Relaxed point defects in TlTb5Te4 (I4/m)

Each is one defect in a periodic cell, named by the atoms that it adds and removes. Nearby atoms may have rearranged, and its site needn't be the most stable one. Unless it was free, the lattice is the bulk crystal's, which may come from another functional.

One interstitial O atom (OTb35Te28Tl7), relaxed in r2SCAN+rVV10 with the lattice free:
71
Lattice="-0.0256 -9.7598 0.0224 9.7772 0.0256 0.013 -14.5986 14.5514 21.5015" pbc="T T T"
Tl 9.649 -9.652 0.036
Tb 0.907 -6.898 0.015
Tb 6.743 -8.497 0.224
Tb 4.975 -5.094 0.224
O 5.859 -6.811 1.538
Tb 4.169 -7.612 2.854
Tb 7.473 -5.959 2.861
Te 0.925 -6.833 3.091
Tb 1.964 -3.912 3.064
Te -0.996 -3.04 3.078
Tb 5.834 -2.076 3.062
Te 3.001 -0.876 3.06
Tb 0.063 -0.057 3.067
Tl 4.736 -4.706 3.328
Te 6.929 0.747 3.277
Tb 2.868 -1.006 6.144
Te 3.965 1.888 6.072
Tb 0.977 2.798 6.146
Te -1.914 3.881 6.056
Te 1.924 -3.98 6.175
Tb -0.943 -2.894 6.16
Te -3.924 -1.982 6.171
Tl 0.031 -0.053 6.168
Tb 4.882 -4.914 6.262
Tb -2.818 0.896 6.265
Te -0.941 -2.994 9.223
Tb -3.927 -2.094 9.242
Te 2.969 -0.972 9.215
Tb 0.022 -0.041 9.247
Tb -5.826 1.985 9.197
Te 0.967 2.911 9.222
Tb -2.02 3.88 9.195
Tb 2.069 5.801 9.233
Te -2.934 0.895 9.285
Tl -4.862 4.82 9.262
Tb -6.926 -1.013 12.269
Tl 0.008 -0.038 12.327
Tb -2.837 0.906 12.332
Te -5.819 1.875 12.281
Tb 0.972 2.805 12.304
Te -1.915 3.893 12.28
Tb -4.867 4.824 12.315
Te -7.815 5.759 12.301
Tb -0.924 6.875 12.259
Te -3.916 7.777 12.286
Te -0.92 6.765 15.315
Tb -3.904 7.668 15.349
Te -6.794 8.763 15.301
Te -2.95 0.894 15.399
Tb -5.841 1.987 15.361
Te -8.821 2.895 15.379
Tb -2.03 3.872 15.355
Tl -4.872 4.831 15.378
Tb -7.716 5.783 15.392
Tb -9.748 9.699 15.381
Tb -10.693 6.858 18.333
Tb -6.92 8.755 18.336
Te -11.71 3.867 18.417
Te -3.922 7.777 18.421
Te -5.793 11.646 18.414
Tb -8.817 2.767 18.469
Tb -4.887 4.84 18.456
Te -7.825 5.765 18.521
Tl -9.748 9.69 18.486
Tb -2.809 10.659 18.452
Te -10.899 6.601 21.318
Te -6.605 8.938 21.324
Te -12.633 10.571 21.498
Tb -5.778 11.845 21.514
Te -8.805 12.67 21.506
Tb -11.872 13.522 21.489
